Relaxed structures: YOBr on SbI3

In the stack, the two sheets are strained by up to about 3% to share a cell.

The stack (Br40I36O40Sb12Y40), relaxed in r2SCAN+rVV10:
168
Lattice="15.3179 0 0 4.1864 18.9331 0 0 0 26.8041" pbc="T T F"
I 1.418 2.118 7.011
I 9.061 2.128 7.013
I 5.252 4.173 7.028
I 12.922 4.179 7.018
I 8.98 6.287 7
I 16.645 6.277 6.989
I 5.367 8.426 7.006
I 13.01 8.433 7.003
I 9.195 10.488 7.013
I 16.863 10.487 7.012
I 5.273 12.6 6.997
I 12.933 12.614 6.989
I 9.292 14.749 7.007
I 16.958 14.748 7.007
I 5.483 16.796 7.021
I 13.151 16.806 7.007
I 9.22 18.906 7.004
I 16.885 18.91 6.994
Sb 3.871 2.126 8.796
Sb 11.537 2.123 8.784
Sb 7.731 4.183 8.789
Sb 15.389 4.185 8.777
Sb 7.816 8.436 8.779
Sb 15.488 8.431 8.764
Sb 4.019 10.497 8.778
Sb 11.673 10.495 8.765
Sb 11.772 14.749 8.767
Sb 4.119 14.752 8.774
Sb 7.975 16.81 8.79
Sb 15.625 16.812 8.767
I 14.015 2.129 10.543
I 10.216 4.192 10.545
I 2.648 8.424 10.52
I 10.321 8.461 10.53
I 6.492 10.508 10.55
I 14.154 10.498 10.509
I 2.848 12.623 10.537
I 14.235 14.765 10.525
I 2.612 0.018 10.58
I 10.268 0.036 10.553
I 6.358 2.142 10.572
I 2.547 4.179 10.573
I 6.584 6.34 10.59
I 14.239 6.327 10.553
I 10.525 12.662 10.55
I 6.577 14.752 10.556
I 10.425 16.821 10.559
I 18.078 16.798 10.559
Br 7.972 0.162 14.195
Br 4.354 1.119 14.209
Br 0.732 2.064 14.201
Br 12.417 3.015 14.208
Br 8.792 3.954 14.221
Br 5.178 4.899 14.203
Br 1.56 5.864 14.202
Br 13.247 6.81 14.225
Br 9.633 7.724 14.231
Br 6.018 8.681 14.211
Br 2.4 9.661 14.228
Br 10.48 11.502 14.229
Br 6.865 12.479 14.201
Br 3.248 13.443 14.24
Br 14.954 14.356 14.236
Br 11.331 15.297 14.21
Br 7.709 16.27 14.207
Br 4.096 17.218 14.217
Br 15.79 18.143 14.22
Br 14.102 10.592 14.253
Y 13.819 0.643 15.874
Y 10.196 1.591 15.873
Y 6.575 2.537 15.871
Y 2.958 3.483 15.87
Y 14.655 4.429 15.872
Y 11.031 5.376 15.878
Y 7.413 6.322 15.874
Y 3.795 7.27 15.874
Y 15.493 8.218 15.88
Y 11.87 9.162 15.883
Y 8.251 10.108 15.876
Y 4.631 11.057 15.877
Y 16.33 12.005 15.886
Y 12.71 12.949 15.882
Y 9.089 13.898 15.874
Y 5.47 14.846 15.875
Y 17.169 15.79 15.879
Y 13.547 16.736 15.875
Y 9.925 17.684 15.871
Y 6.308 18.63 15.872
O 0.311 0.172 17.031
O 6.159 0.644 16.99
O 12.007 1.117 17.03
O 2.539 1.591 16.99
O 8.386 2.062 17.03
O 14.237 2.537 16.99
O 4.766 3.01 17.031
O 10.614 3.483 16.994
O 1.147 3.957 17.028
O 6.993 4.429 16.993
O 12.845 4.903 17.031
O 3.374 5.376 16.99
O 9.222 5.848 17.036
O 15.073 6.322 16.991
O 5.602 6.795 17.032
O 11.452 7.269 16.999
O 1.985 7.743 17.033
O 7.83 8.216 16.994
O 13.682 8.689 17.038
O 4.213 9.163 16.994
O 10.059 9.635 17.037
O 15.912 10.109 17.002
O 6.442 10.583 17.031
O 12.289 11.056 17.001
O 2.824 11.531 17.039
O 8.669 12.004 16.992
O 14.519 12.478 17.042
O 5.053 12.951 16.993
O 10.897 13.424 17.034
O 16.749 13.899 17.002
O 7.281 14.371 17.031
O 13.127 14.845 16.996
O 3.662 15.32 17.036
O 9.509 15.79 16.991
O 15.356 16.264 17.034
O 5.89 16.738 16.994
O 11.736 17.21 17.029
O 17.587 17.685 16.995
O 8.118 18.157 17.032
O 13.964 18.631 16.99
Y 7.968 0.171 18.149
Y 4.349 1.118 18.149
Y 0.73 2.064 18.149
Y 1.566 5.849 18.15
Y 12.426 3.01 18.15
Y 8.803 3.955 18.151
Y 5.184 4.903 18.151
Y 13.264 6.795 18.153
Y 9.64 7.742 18.154
Y 6.022 8.689 18.151
Y 2.405 9.636 18.155
Y 14.1 10.583 18.157
Y 10.478 11.53 18.153
Y 6.861 12.477 18.151
Y 3.243 13.425 18.154
Y 14.938 14.372 18.156
Y 11.317 15.318 18.151
Y 7.699 16.264 18.151
Y 4.079 17.212 18.152
Y 15.775 18.158 18.15
Br 13.82 0.641 19.812
Br 10.2 1.587 19.813
Br 6.581 2.535 19.813
Br 2.958 3.483 19.813
Br 14.659 4.432 19.812
Br 11.037 5.372 19.813
Br 7.417 6.321 19.814
Br 3.798 7.269 19.814
Br 15.494 8.214 19.814
Br 11.875 9.165 19.814
Br 8.253 10.107 19.813
Br 4.636 11.054 19.814
Br 16.334 12.003 19.816
Br 12.709 12.95 19.815
Br 9.092 13.9 19.813
Br 5.472 14.84 19.813
Br 17.17 15.789 19.815
Br 13.55 16.737 19.813
Br 9.928 17.683 19.813
Br 6.31 18.633 19.812
